Relaxed point defects in Cd2Sn2Sb3As (C2)

Each is one defect in a periodic cell, named by the atoms that it adds and removes. Nearby atoms may have rearranged, and its site needn't be the most stable one. Unless it was free, the lattice is the bulk crystal's, which may come from another functional.

One interstitial Fe atom (As6Cd12FeSb18Sn12, charge +1, atomic moments summing to 2.9 μB), loosely relaxed in r2SCAN+rVV10:
49
Lattice="-4.2058 9.6703 -5.7448 4.2058 9.6703 5.7448 5.7251 0 -11.4733" pbc="T T T"
Sb 2.979 11.299 -12.967
Sb 2.889 4.947 -12.869
Cd 0.792 9.715 -12.261
Sb 5.698 8.227 -11.485
Sb 5.751 1.779 -11.403
Sb 5.543 14.72 -11.424
Cd 3.592 12.765 -10.677
Cd 3.691 6.421 -10.635
Sb 1.581 8.182 -10.057
Sn 6.355 9.878 -9.28
Sn 6.411 3.44 -9.221
Sn 6.322 16.324 -9.238
As 4.371 4.951 -8.539
As 4.321 11.39 -8.537
As 4.282 17.82 -8.541
Sn 2.412 3.324 -7.954
Sn 2.247 16.231 -8.008
Sn 2.268 9.863 -7.916
Sb 7.077 8.139 -7.194
Sb 0.069 11.403 -7.105
Cd 4.888 6.552 -6.465
Cd -2.111 9.75 -6.529
Cd 4.956 12.953 -6.478
Sb 2.918 1.744 -5.674
Sb 2.688 8.133 -5.721
Sb 2.837 14.725 -5.664
Cd 0.623 6.152 -5.129
Cd 7.985 9.551 -4.986
Cd 0.744 12.896 -4.831
Sb -1.364 8.033 -4.451
Sb 5.697 4.876 -4.377
Sb 5.828 11.296 -4.331
Fe 3.358 12.487 -3.921
Sn 3.513 9.762 -3.551
Sn 3.481 3.422 -3.468
Sn 3.51 16.431 -3.524
As 1.385 4.907 -2.902
As 1.425 17.879 -2.843
As 1.522 11.426 -2.642
Sn -0.549 9.752 -2.354
Sn -0.629 3.381 -2.153
Sn -0.616 16.313 -2.249
Sb 4.156 14.333 -1.746
Sb 4.251 8.092 -1.414
Cd 2.018 6.496 -0.866
Cd 1.917 13.026 -0.485
Cd 5.034 9.661 0.755
Sb 2.85 4.973 1.352
Sb 2.903 11.349 1.463

One interstitial Fe atom (As6Cd12FeSb18Sn12, charge +3, atomic moments summing to 4.2 μB), relaxed in r2SCAN+rVV10:
49
Lattice="-4.2058 9.6703 -5.7448 4.2058 9.6703 5.7448 5.7251 0 -11.4733" pbc="T T T"
Sb 2.888 4.956 -12.887
Sb 2.89 11.389 -12.893
Cd 0.77 9.647 -12.321
Sb 5.689 14.63 -11.487
Sb 5.703 1.725 -11.448
Cd 3.671 6.449 -10.674
Cd 3.646 12.859 -10.649
Sb 1.567 8.184 -10.079
Sn 6.381 3.386 -9.281
Sn 6.351 9.842 -9.298
Sn 6.342 16.28 -9.291
As 4.341 4.919 -8.631
As 4.294 11.337 -8.596
As 4.277 17.779 -8.594
Sn 2.226 16.237 -7.999
Sn 2.364 3.372 -7.883
Sn 2.222 9.856 -7.923
Sb 7.056 8.166 -7.163
Sb 0.032 11.411 -7.127
Cd 4.94 6.459 -6.567
Cd -2.127 9.723 -6.56
Cd 4.988 12.893 -6.606
Sb 2.787 8.089 -5.794
Sb 2.919 1.701 -5.695
Sb 2.915 14.645 -5.672
Cd 0.704 6.373 -4.874
Cd 7.879 9.622 -4.943
Cd 0.76 12.916 -4.905
Sb 5.711 4.903 -4.37
Sb -1.382 8.155 -4.385
Sb 5.64 11.383 -4.28
Fe 3.468 12.867 -3.58
Sn 3.502 3.402 -3.52
Sn 3.518 9.612 -3.533
Sn 3.499 16.417 -3.542
As 1.405 4.854 -2.862
As 1.579 11.325 -2.886
As 1.406 17.836 -2.842
Sn -0.655 3.358 -2.186
Sn -0.656 9.83 -2.23
Sn -0.642 16.304 -2.195
Sb 4.216 14.539 -1.531
Sb 4.243 8.062 -1.315
Cd 2.035 6.411 -0.828
Cd 2.019 12.885 -0.717
Sb 0.015 8.2 -0.031
Cd 5.021 9.677 0.819
Sb 2.856 4.954 1.416
Sb 2.867 11.352 1.418
